Relaxed structures: I41/amd YSi2(001) on Fm-3m InTe(100)

5 cells of YSi2(001) on 4 of InTe(100), with [120] along [011]; the film is strained by −0.8% and −0.8% in the plane and +1.3% along its normal. The learned potential PET-MAD placed the film on the substrate, for up to three pairs of terminations. DFT then relaxed up to 6 Å on each side of the interface, with the rest of the substrate held and the rest of the film rigid, and the same atoms of each slab alone.

The interface (16 In, 40 Si, 16 Te and 20 Y atoms), relaxed in r2SCAN+rVV10:
92
Lattice="8.7645 0 0 0 8.7645 0 0 0 38.4" pbc="T T F"
Te 4.38 4.377 6.681
Te 8.762 4.377 6.681
Te 4.38 8.76 6.681
Te 8.762 8.76 6.681
In 2.188 2.183 6.965
In 6.57 2.183 6.965
In 2.188 6.565 6.965
In 6.57 6.565 6.965
In 0.001 4.377 9.793
In 4.384 4.377 9.793
In 0.001 8.759 9.793
In 4.384 8.759 9.793
Te 2.191 2.188 9.977
Te 6.573 2.188 9.977
Te 2.191 6.57 9.977
Te 6.573 6.57 9.977
Te 4.388 4.381 12.941
Te 0.006 -0.001 13.011
Te 0.003 4.38 12.952
Te 4.386 8.762 12.97
In 2.21 2.218 13.187
In 6.551 2.203 13.173
In 6.564 6.546 13.184
In 2.22 6.556 13.171
Te 6.52 2.112 16.073
Te 2.09 2.234 16.096
Te 6.675 6.523 16.093
Te 2.247 6.639 16.071
In 0.001 8.758 16.066
In 0.003 4.381 16.745
In 4.382 8.761 16.732
In 4.385 4.374 16.843
Si 3.473 1.82 18.718
Si 6.927 3.449 18.726
Si 1.85 5.315 18.727
Si 5.305 6.944 18.717
Si 0.009 0.001 18.75
Y 0.891 2.621 19.898
Y 7.888 6.144 19.9
Y 6.157 0.873 19.951
Y 4.389 4.383 19.983
Y 2.622 7.892 19.952
Si 0.007 0 21.044
Si 3.532 1.748 21.047
Si 5.247 7.018 21.047
Si 7.049 3.527 21.056
Si 1.731 5.238 21.057
Si 4.39 0 22.316
Si 7.908 1.755 22.293
Si 2.63 3.492 22.307
Si 6.15 5.274 22.306
Si 0.871 7.01 22.293
Y 1.758 0.872 23.487
Y 5.279 2.639 23.495
Y 0.007 4.383 23.523
Y 3.501 6.126 23.494
Y 7.021 7.894 23.487
Si 4.39 0.001 24.658
Si 7.896 1.754 24.658
Si 2.637 3.507 24.658
Si 6.143 5.26 24.658
Si 0.884 7.013 24.658
Si 6.145 0.876 25.941
Si 0.886 2.628 25.941
Si 4.392 4.381 25.941
Si 7.898 6.134 25.941
Si 2.639 7.887 25.941
Y 3.516 1.751 27.063
Y 7.022 3.504 27.063
Y 1.763 5.256 27.063
Y 5.269 7.009 27.063
Y 0.01 8.762 27.063
Si 6.147 0.874 28.261
Si 0.888 2.626 28.261
Si 4.394 4.379 28.261
Si 7.9 6.132 28.261
Si 2.641 7.885 28.261
Si 1.772 0.877 29.529
Si 5.278 2.63 29.529
Si 0.019 4.383 29.529
Si 3.525 6.136 29.529
Si 7.031 7.889 29.529
Y 4.399 0 30.716
Y 7.905 1.753 30.716
Y 2.646 3.506 30.716
Y 6.152 5.259 30.716
Y 0.894 7.012 30.716
Si 1.767 0.876 31.822
Si 5.273 2.629 31.822
Si 0.015 4.382 31.822
Si 3.52 6.135 31.822
Si 7.026 7.888 31.822

The strained slab of I41/amd YSi2(001) alone (40 Si and 20 Y atoms), relaxed in r2SCAN+rVV10:
60
Lattice="8.7645 0 0 0 8.7645 0 0 0 26.88" pbc="T T F"
Si 0.003 0.002 6.943
Si 3.509 1.755 6.944
Si 7.015 3.508 6.943
Si 1.757 5.261 6.943
Si 5.262 7.013 6.944
Y 6.139 0.878 8.068
Y 0.88 2.631 8.067
Y 4.386 4.384 8.068
Y 7.891 6.137 8.068
Y 2.633 7.89 8.068
Si 0.004 0.002 9.222
Si 3.509 1.755 9.222
Si 7.015 3.508 9.222
Si 1.757 5.261 9.222
Si 5.262 7.014 9.222
Si 4.385 0.002 10.47
Si 7.891 1.755 10.47
Si 2.632 3.507 10.47
Si 6.138 5.26 10.47
Si 0.879 7.013 10.47
Y 1.755 0.878 11.642
Y 5.261 2.631 11.642
Y 0.002 4.384 11.641
Y 3.508 6.137 11.642
Y 7.014 7.89 11.642
Si 4.385 0.003 12.794
Si 7.891 1.756 12.794
Si 2.632 3.509 12.794
Si 6.138 5.261 12.794
Si 0.879 7.014 12.794
Si 6.14 0.877 14.077
Si 0.881 2.63 14.077
Si 4.387 4.383 14.077
Si 7.893 6.136 14.077
Si 2.634 7.889 14.077
Y 0.004 -0.001 15.199
Y 3.51 1.752 15.199
Y 7.016 3.505 15.199
Y 1.758 5.258 15.199
Y 5.263 7.011 15.199
Si 6.141 0.875 16.397
Si 0.882 2.628 16.397
Si 4.388 4.381 16.397
Si 7.894 6.134 16.397
Si 2.635 7.887 16.397
Si 1.766 0.879 17.665
Si 5.272 2.632 17.665
Si 0.013 4.385 17.665
Si 3.519 6.137 17.665
Si 7.025 7.89 17.665
Y 4.394 0.002 18.852
Y 7.9 1.755 18.852
Y 2.641 3.508 18.852
Y 6.147 5.261 18.852
Y 0.888 7.014 18.852
Si 1.762 0.878 19.958
Si 5.268 2.631 19.958
Si 0.009 4.384 19.958
Si 3.515 6.137 19.958
Si 7.021 7.89 19.958
